Relaxed structures from a DFT study of Ag on Mo's site at the 1/2⟨111⟩ edge dislocation in Mo (Im-3m)

They can include metastable forms and reference structures, such as a clean host or a free molecule. Learned potentials proposed many of the starting structures, and made any amorphous part.

The defect in the dipole's cell (AgMo608), relaxed in PBEsol with the first 428 atoms held:
609
Lattice="39.4671 0 0 0.48 30.9928 -2.5555 0 0 7.6665" pbc="T T T"
Mo 0.737 15.525 -1.279
Mo 19.166 15.548 -1.276
Mo 3.352 15.666 -1.283
Mo 16.553 15.688 -1.271
Mo 5.978 15.79 -1.285
Mo 13.926 15.808 -1.269
Mo 8.623 15.868 -1.281
Mo 11.278 15.875 -1.274
Mo 3.249 20.169 -1.292
Mo 16.651 20.191 -1.264
Mo 5.921 20.255 -1.288
Mo 8.605 20.305 -1.281
Mo 11.294 20.31 -1.274
Mo 13.979 20.27 -1.267
Mo 19.516 24.539 -1.283
Mo 39.84 24.508 -1.276
Mo 3.116 24.606 -1.279
Mo 16.776 24.633 -1.279
Mo 5.853 24.684 -1.278
Mo 8.585 24.732 -1.278
Mo 11.314 24.739 -1.277
Mo 14.043 24.704 -1.277
Mo 22.545 28.731 -1.287
Mo 36.798 28.696 -1.271
Mo 39.632 28.833 -1.274
Mo 19.711 28.874 -1.284
Mo 2.982 28.958 -1.275
Mo 16.897 29.002 -1.282
Mo 5.782 29.067 -1.276
Mo 8.563 29.141 -1.276
Mo 14.105 29.103 -1.283
Mo 11.332 29.156 -1.281
Mo 7.921 9.15 -0.061
Mo 0.536 0.027 -0.001
Mo 17.433 0.123 -0.001
Mo 3.369 0.162 -0.002
Mo 6.193 0.287 -0.003
Mo 14.602 0.259 -0.001
Mo 8.998 0.365 -0.001
Mo 11.792 0.355 -0.001
Mo 26 4.092 0.002
Mo 28.751 4.053 -0.001
Mo 31.499 4.063 -0.003
Mo 34.255 4.121 -0.004
Mo 23.237 4.174 0.003
Mo 37.024 4.211 -0.005
Mo 0.342 4.321 -0.009
Mo 20.457 4.281 0.006
Mo 3.151 4.448 -0.015
Mo 17.654 4.41 0.012
Mo 6.005 4.602 -0.018
Mo 14.806 4.567 0.015
Mo 11.882 4.737 0
Mo 8.942 4.756 -0.001
Mo 26.061 8.509 -0.007
Mo 28.769 8.474 -0.003
Mo 31.477 8.481 0.001
Mo 34.185 8.527 0.005
Mo 23.36 8.578 -0.009
Mo 36.887 8.604 0.007
Mo 20.668 8.673 -0.008
Mo 39.581 8.703 0.005
Mo 2.783 8.817 0
Mo 17.996 8.785 -0.003
Mo 15.368 8.926 0.015
Mo 5.402 8.957 -0.021
Mo 10.372 9.237 0.008
Mo 20.845 13.179 -0.012
Mo 39.395 13.207 0.009
Mo 2.541 13.349 0.006
Mo 18.233 13.32 -0.008
Mo 5.145 13.5 0.004
Mo 15.631 13.474 -0.004
Mo 7.76 13.626 0.002
Mo 13.021 13.609 -0.001
Mo 10.391 13.67 0
Mo 2.426 17.883 -0.013
Mo 18.353 17.864 0.012
Mo 5.066 17.995 -0.012
Mo 15.719 17.981 0.014
Mo 7.724 18.072 -0.007
Mo 10.396 18.096 0.002
Mo 13.065 18.064 0.01
Mo 2.286 22.367 -0.008
Mo 15.813 22.448 0.007
Mo 18.508 22.36 0.006
Mo 4.986 22.452 -0.007
Mo 7.693 22.509 -0.004
Mo 10.401 22.529 0.001
Mo 13.109 22.507 0.004
Mo 21.483 26.634 -0.013
Mo 38.8 26.642 0.008
Mo 2.124 26.756 0.004
Mo 18.688 26.756 -0.007
Mo 4.898 26.854 0.002
Mo 7.657 26.924 0.001
Mo 10.407 26.95 0
Mo 13.156 26.926 -0.003
Mo 15.914 26.857 -0.004
Mo 30.145 30.628 -0.002
Mo 27.348 30.669 -0.003
Mo 32.944 30.681 0
Mo 24.531 30.783 -0.001
Mo 35.763 30.797 -0.001
Mo 21.696 30.924 -0.001
Mo 38.594 30.931 -0.001
Mo 12.836 9.119 0.058
Mo 4.847 6.682 1.25
Mo 7.726 6.818 1.226
Mo 30.587 1.847 1.276
Mo 25.041 1.926 1.281
Mo 27.819 1.855 1.279
Mo 33.362 1.905 1.274
Mo 22.242 2.038 1.281
Mo 36.157 2.006 1.274
Mo 38.969 2.127 1.272
Mo 19.421 2.17 1.283
Mo 2.33 2.26 1.269
Mo 16.58 2.319 1.285
Mo 5.179 2.408 1.269
Mo 8.033 2.543 1.271
Mo 13.721 2.477 1.281
Mo 10.875 2.571 1.279
Mo 25.12 6.316 1.276
Mo 27.85 6.268 1.276
Mo 30.578 6.262 1.276
Mo 33.309 6.298 1.277
Mo 22.385 6.396 1.278
Mo 36.044 6.367 1.277
Mo 19.643 6.496 1.283
Mo 38.785 6.46 1.275
Mo 2.066 6.567 1.267
Mo 16.886 6.612 1.296
Mo 14.068 6.742 1.31
Mo 11.056 6.852 1.3
Mo 22.534 10.842 1.262
Mo 38.594 10.906 1.29
Mo 1.764 11.03 1.288
Mo 19.887 10.957 1.265
Mo 17.268 11.093 1.27
Mo 4.369 11.178 1.281
Mo 14.681 11.264 1.281
Mo 6.945 11.353 1.271
Mo 12.107 11.42 1.286
Mo 9.524 11.462 1.274
Mo 1.608 15.573 1.275
Mo 17.425 15.642 1.284
Mo 4.225 15.71 1.271
Mo 6.857 15.822 1.271
Mo 14.804 15.772 1.287
Mo 9.509 15.879 1.276
Mo 12.163 15.86 1.284
Mo 1.477 20.097 1.264
Mo 4.138 20.201 1.263
Mo 14.872 20.248 1.29
Mo 17.538 20.157 1.291
Mo 6.814 20.276 1.27
Mo 9.502 20.311 1.276
Mo 12.19 20.302 1.284
Mo 1.288 24.542 1.279
Mo 4.029 24.635 1.277
Mo 17.689 24.604 1.276
Mo 6.765 24.704 1.276
Mo 9.495 24.739 1.278
Mo 12.223 24.732 1.278
Mo 14.953 24.684 1.278
Mo 23.495 28.68 1.269
Mo 37.745 28.743 1.284
Mo 20.653 28.828 1.27
Mo 1.106 28.876 1.282
Mo 3.917 28.997 1.28
Mo 17.833 28.961 1.272
Mo 6.712 29.097 1.28
Mo 12.255 29.145 1.275
Mo 15.033 29.074 1.272
Mo 9.486 29.154 1.278
Mo 37.95 4.246 2.55
Mo 1.275 4.361 2.545
Mo 4.096 4.495 2.539
Mo 6.971 4.659 2.537
Mo 26.964 8.493 2.55
Mo 21.564 8.639 2.547
Mo 24.26 8.552 2.547
Mo 6.254 9.014 2.521
Mo 8.748 9.203 2.507
Mo 19.102 13.271 2.546
Mo 3.303 17.923 2.542
Mo 5.95 18.025 2.544
Mo 3.185 22.398 2.547
Mo 5.887 22.475 2.549
Mo 19.617 26.718 2.547
Mo 1.48 0.072 2.554
Mo 18.378 0.075 2.554
Mo 4.312 0.206 2.554
Mo 15.544 0.216 2.554
Mo 7.13 0.321 2.553
Mo 12.727 0.331 2.556
Mo 9.93 0.373 2.554
Mo 24.16 4.143 2.558
Mo 26.917 4.074 2.557
Mo 29.666 4.051 2.554
Mo 32.417 4.078 2.552
Mo 35.176 4.148 2.552
Mo 21.386 4.243 2.561
Mo 18.592 4.365 2.566
Mo 15.761 4.51 2.57
Mo 12.871 4.684 2.567
Mo 9.923 4.78 2.555
Mo 29.671 8.472 2.554
Mo 32.38 8.492 2.558
Mo 35.087 8.55 2.561
Mo 37.787 8.635 2.562
Mo 1.008 8.739 2.56
Mo 18.882 8.746 2.551
Mo 3.665 8.86 2.552
Mo 16.235 8.876 2.562
Mo 13.665 9.045 2.599
Mo 11.18 9.222 2.593
Mo 0.801 13.253 2.564
Mo 3.409 13.399 2.561
Mo 16.498 13.422 2.551
Mo 6.015 13.547 2.559
Mo 13.892 13.569 2.553
Mo 8.635 13.652 2.557
Mo 11.269 13.661 2.556
Mo 16.6 17.945 2.569
Mo 13.952 18.041 2.567
Mo 8.614 18.086 2.55
Mo 11.287 18.092 2.56
Mo 16.712 22.421 2.562
Mo 8.596 22.52 2.553
Mo 11.304 22.526 2.557
Mo 14.012 22.491 2.56
Mo 39.732 26.682 2.562
Mo 3.05 26.791 2.558
Mo 16.837 26.826 2.55
Mo 5.819 26.882 2.557
Mo 8.574 26.938 2.556
Mo 11.323 26.948 2.554
Mo 14.074 26.907 2.552
Mo 28.282 30.645 2.554
Mo 31.076 30.636 2.555
Mo 25.472 30.74 2.554
Mo 33.881 30.716 2.556
Mo 36.706 30.841 2.555
Mo 22.642 30.876 2.555
Mo 39.539 30.976 2.555
Mo 28.742 1.844 3.833
Mo 25.969 1.896 3.836
Mo 31.511 1.86 3.83
Mo 34.292 1.935 3.829
Mo 23.177 1.997 3.836
Mo 37.092 2.045 3.829
Mo 20.364 2.124 3.837
Mo 0.443 2.17 3.827
Mo 3.277 2.308 3.824
Mo 17.53 2.267 3.84
Mo 14.674 2.425 3.839
Mo 6.132 2.458 3.825
Mo 8.98 2.568 3.826
Mo 11.822 2.555 3.837
Mo 26.031 6.296 3.831
Mo 28.759 6.262 3.831
Mo 31.488 6.269 3.831
Mo 34.22 6.318 3.832
Mo 23.297 6.366 3.832
Mo 36.957 6.397 3.832
Mo 0.233 6.494 3.828
Mo 20.558 6.461 3.835
Mo 2.987 6.605 3.816
Mo 17.809 6.572 3.845
Mo 5.788 6.724 3.801
Mo 8.73 6.847 3.791
Mo 36.823 10.834 3.845
Mo 20.767 10.916 3.819
Mo 39.476 10.945 3.845
Mo 18.138 11.045 3.824
Mo 2.636 11.076 3.842
Mo 5.231 11.236 3.833
Mo 15.54 11.203 3.832
Mo 7.805 11.399 3.826
Mo 12.967 11.376 3.841
Mo 10.387 11.468 3.835
Mo 2.48 15.62 3.828
Mo 18.296 15.595 3.837
Mo 15.679 15.732 3.841
Mo 5.101 15.752 3.825
Mo 7.739 15.848 3.828
Mo 13.045 15.837 3.841
Mo 10.394 15.881 3.835
Mo 2.362 20.134 3.819
Mo 18.423 20.121 3.846
Mo 5.028 20.23 3.821
Mo 15.762 20.221 3.846
Mo 7.709 20.293 3.827
Mo 10.398 20.313 3.834
Mo 13.085 20.288 3.841
Mo 2.202 24.575 3.833
Mo 18.602 24.572 3.83
Mo 4.942 24.661 3.832
Mo 7.675 24.72 3.832
Mo 10.405 24.741 3.833
Mo 13.133 24.72 3.833
Mo 15.864 24.66 3.832
Mo 35.848 28.646 3.84
Mo 21.598 28.781 3.825
Mo 38.689 28.789 3.839
Mo 2.045 28.918 3.836
Mo 18.771 28.919 3.827
Mo 4.851 29.034 3.835
Mo 15.964 29.04 3.828
Mo 7.638 29.122 3.835
Mo 13.179 29.128 3.829
Mo 10.409 29.159 3.832
Mo 15.018 6.695 3.86
Mo 12.106 6.833 3.881
Mo 19.324 0.027 5.11
Mo 2.425 0.117 5.11
Mo 5.254 0.248 5.109
Mo 16.488 0.17 5.109
Mo 8.065 0.348 5.109
Mo 13.663 0.298 5.111
Mo 10.86 0.369 5.109
Mo 25.081 4.116 5.113
Mo 27.834 4.061 5.111
Mo 30.582 4.054 5.108
Mo 33.335 4.097 5.107
Mo 22.313 4.207 5.115
Mo 36.099 4.179 5.106
Mo 19.526 4.322 5.119
Mo 38.878 4.283 5.103
Mo 2.211 4.403 5.099
Mo 5.047 4.546 5.093
Mo 16.71 4.458 5.126
Mo 13.843 4.626 5.127
Mo 7.948 4.712 5.099
Mo 10.895 4.772 5.108
Mo 25.16 8.528 5.103
Mo 27.866 8.482 5.106
Mo 30.574 8.474 5.11
Mo 33.283 8.508 5.114
Mo 22.462 8.607 5.102
Mo 35.988 8.576 5.117
Mo 19.774 8.708 5.104
Mo 38.685 8.668 5.117
Mo 1.898 8.776 5.114
Mo 17.114 8.829 5.112
Mo 4.54 8.907 5.101
Mo 14.512 8.981 5.139
Mo 7.095 9.082 5.061
Mo 9.574 9.234 5.087
Mo 19.972 13.224 5.099
Mo 38.521 13.163 5.121
Mo 1.672 13.3 5.119
Mo 4.277 13.45 5.115
Mo 17.365 13.37 5.104
Mo 14.762 13.523 5.107
Mo 6.886 13.59 5.114
Mo 12.146 13.64 5.111
Mo 9.513 13.667 5.112
Mo 1.55 17.84 5.099
Mo 17.478 17.906 5.124
Mo 4.184 17.96 5.098
Mo 14.837 18.013 5.123
Mo 6.836 18.051 5.101
Mo 9.504 18.094 5.109
Mo 12.177 18.081 5.118
Mo 1.388 22.334 5.103
Mo 4.085 22.426 5.103
Mo 17.611 22.392 5.118
Mo 6.79 22.494 5.105
Mo 9.499 22.527 5.11
Mo 12.207 22.519 5.113
Mo 14.913 22.471 5.117
Mo 1.196 26.72 5.116
Mo 20.548 26.677 5.101
Mo 3.974 26.824 5.113
Mo 17.761 26.792 5.105
Mo 6.739 26.905 5.112
Mo 9.491 26.947 5.111
Mo 12.239 26.94 5.108
Mo 14.993 26.884 5.107
Mo 29.214 30.631 5.111
Mo 26.411 30.701 5.109
Mo 32.009 30.654 5.112
Mo 23.587 30.829 5.11
Mo 34.821 30.755 5.111
Mo 37.65 30.886 5.111
Mo 20.75 30.972 5.11
Mo 12.011 9.179 5.168
Mo 6.746 6.771 6.35
Mo 29.665 1.842 6.388
Mo 26.895 1.872 6.391
Mo 32.435 1.88 6.385
Mo 24.11 1.959 6.391
Mo 35.223 1.969 6.385
Mo 21.304 2.08 6.392
Mo 38.03 2.085 6.383
Mo 1.385 2.214 6.382
Mo 18.477 2.218 6.394
Mo 4.227 2.357 6.38
Mo 15.628 2.372 6.396
Mo 7.084 2.505 6.384
Mo 12.77 2.521 6.391
Mo 9.927 2.575 6.386
Mo 24.209 6.34 6.387
Mo 26.94 6.28 6.386
Mo 29.668 6.26 6.387
Mo 32.398 6.281 6.387
Mo 35.132 6.341 6.387
Mo 21.472 6.427 6.389
Mo 37.871 6.428 6.387
Mo 1.149 6.53 6.381
Mo 18.727 6.533 6.397
Mo 3.913 6.644 6.367
Mo 15.956 6.653 6.412
Mo 13.098 6.794 6.433
Mo 9.837 6.851 6.375
Mo 21.649 10.878 6.373
Mo 37.71 10.868 6.401
Mo 0.888 10.987 6.401
Mo 19.011 11 6.377
Mo 3.505 11.125 6.396
Mo 16.403 11.146 6.383
Mo 6.089 11.297 6.385
Mo 13.826 11.325 6.396
Mo 8.665 11.438 6.381
Mo 11.248 11.452 6.396
Ag 29.686 19.511 -1.283
Mo 27.029 19.632 -1.305
Mo 32.344 19.605 -1.255
Mo 24.516 19.797 -1.285
Mo 34.859 19.767 -1.272
Mo 37.444 19.928 -1.286
Mo 21.927 19.955 -1.272
Mo 0.594 20.057 -1.291
Mo 19.307 20.082 -1.267
Mo 27.963 24.165 -1.338
Mo 25.058 24.305 -1.31
Mo 22.265 24.427 -1.294
Mo 37.086 24.398 -1.262
Mo 28.252 28.445 -1.284
Mo 31.096 28.434 -1.273
Mo 33.944 28.544 -1.273
Mo 25.4 28.574 -1.285
Mo 31.35 24.148 -1.228
Mo 34.284 24.277 -1.246
Mo 26.403 21.951 -0.054
Mo 28.786 12.91 -0.007
Mo 31.459 12.914 0.004
Mo 26.119 12.958 -0.013
Mo 34.124 12.976 0.009
Mo 23.472 13.055 -0.015
Mo 36.769 13.079 0.011
Mo 28.788 17.289 0.026
Mo 26.178 17.431 -0.003
Mo 31.423 17.377 -0.016
Mo 34.06 17.447 0.004
Mo 23.576 17.578 -0.002
Mo 36.664 17.604 -0.005
Mo 20.968 17.726 0.007
Mo 39.273 17.748 -0.008
Mo 28.872 21.833 -0.023
Mo 31.315 21.76 0.038
Mo 33.814 22.002 0.045
Mo 23.837 22.122 -0.015
Mo 36.408 22.142 0.005
Mo 21.188 22.255 0.002
Mo 39.066 22.265 -0.004
Mo 30.154 26.223 -0.004
Mo 27.201 26.318 -0.018
Mo 33.105 26.343 0.017
Mo 24.312 26.49 -0.016
Mo 35.978 26.508 0.015
Mo 27.989 19.583 1.209
Mo 26.005 24.254 1.239
Mo 27.882 10.698 1.271
Mo 30.569 10.688 1.276
Mo 33.258 10.726 1.285
Mo 25.199 10.751 1.263
Mo 35.935 10.801 1.29
Mo 27.905 15.127 1.276
Mo 30.568 15.121 1.281
Mo 25.27 15.23 1.265
Mo 33.209 15.187 1.281
Mo 35.848 15.29 1.287
Mo 22.646 15.356 1.269
Mo 38.463 15.43 1.28
Mo 20.036 15.499 1.277
Mo 30.571 19.54 1.328
Mo 33.129 19.647 1.302
Mo 25.395 19.735 1.275
Mo 35.701 19.825 1.275
Mo 22.804 19.905 1.278
Mo 20.183 20.042 1.289
Mo 38.31 19.973 1.269
Mo 29.005 24.174 1.271
Mo 32.338 24.173 1.326
Mo 35.228 24.324 1.308
Mo 23.187 24.389 1.256
Mo 38.007 24.436 1.287
Mo 20.429 24.503 1.27
Mo 29.198 28.432 1.274
Mo 26.353 28.524 1.271
Mo 32.043 28.459 1.281
Mo 34.896 28.594 1.285
Mo 27.005 12.931 2.545
Mo 24.353 13.02 2.541
Mo 21.718 13.135 2.542
Mo 37.532 17.653 2.549
Mo 0.676 17.795 2.545
Mo 29.7 21.776 2.542
Mo 27.237 21.884 2.493
Mo 24.704 22.075 2.532
Mo 0.491 22.3 2.549
Mo 31.135 26.253 2.55
Mo 25.27 26.431 2.539
Mo 22.42 26.589 2.541
Mo 29.676 12.903 2.553
Mo 32.35 12.925 2.56
Mo 35.007 13.008 2.565
Mo 37.647 13.119 2.567
Mo 29.682 17.323 2.554
Mo 27.052 17.392 2.552
Mo 32.314 17.375 2.555
Mo 24.442 17.524 2.554
Mo 34.927 17.501 2.553
Mo 21.839 17.679 2.559
Mo 19.227 17.819 2.565
Mo 32.15 21.852 2.616
Mo 34.671 22.046 2.58
Mo 22.077 22.214 2.553
Mo 37.289 22.187 2.556
Mo 19.405 22.326 2.561
Mo 28.187 26.274 2.557
Mo 34.066 26.398 2.571
Mo 36.924 26.556 2.569
Mo 26.093 10.73 3.82
Mo 28.779 10.689 3.829
Mo 31.467 10.696 3.835
Mo 34.153 10.745 3.843
Mo 23.421 10.809 3.818
Mo 28.789 15.124 3.824
Mo 31.454 15.119 3.83
Mo 26.152 15.202 3.826
Mo 34.093 15.214 3.842
Mo 23.518 15.309 3.821
Mo 36.72 15.336 3.839
Mo 20.906 15.451 3.829
Mo 39.334 15.477 3.834
Mo 28.801 19.555 3.777
Mo 26.246 19.673 3.805
Mo 33.98 19.704 3.834
Mo 23.671 19.854 3.833
Mo 36.568 19.877 3.83
Mo 21.06 19.999 3.839
Mo 39.186 20.016 3.82
Mo 26.986 24.2 3.787
Mo 30.238 24.173 3.826
Mo 24.116 24.35 3.803
Mo 21.346 24.466 3.823
Mo 38.925 24.473 3.839
Mo 30.149 28.429 3.834
Mo 27.303 28.48 3.829
Mo 32.991 28.498 3.837
Mo 24.446 28.627 3.824
Mo 31.384 19.566 3.896
Mo 33.326 24.225 3.875
Mo 36.161 24.361 3.855
Mo 27.894 12.918 5.102
Mo 30.567 12.908 5.112
Mo 33.236 12.949 5.119
Mo 25.234 12.986 5.097
Mo 35.889 13.041 5.121
Mo 22.594 13.094 5.097
Mo 30.576 17.282 5.082
Mo 27.943 17.391 5.123
Mo 33.19 17.41 5.109
Mo 25.309 17.47 5.104
Mo 22.707 17.629 5.114
Mo 35.794 17.553 5.11
Mo 38.402 17.701 5.103
Mo 20.098 17.772 5.118
Mo 28.071 21.79 5.059
Mo 30.521 21.824 5.119
Mo 25.563 22.033 5.069
Mo 35.533 22.094 5.126
Mo 22.959 22.169 5.105
Mo 38.176 22.228 5.108
Mo 20.298 22.292 5.113
Mo 29.178 26.232 5.115
Mo 32.127 26.29 5.123
Mo 26.228 26.375 5.093
Mo 23.364 26.541 5.094
Mo 35.028 26.457 5.126
Mo 37.864 26.6 5.122
Mo 32.984 21.913 5.168
Mo 26.987 10.712 6.379
Mo 29.674 10.688 6.386
Mo 32.363 10.708 6.393
Mo 24.31 10.779 6.373
Mo 35.044 10.773 6.4
Mo 29.679 15.111 6.386
Mo 32.334 15.15 6.398
Mo 27.026 15.162 6.374
Mo 34.971 15.25 6.397
Mo 24.393 15.268 6.377
Mo 21.776 15.404 6.382
Mo 37.592 15.383 6.393
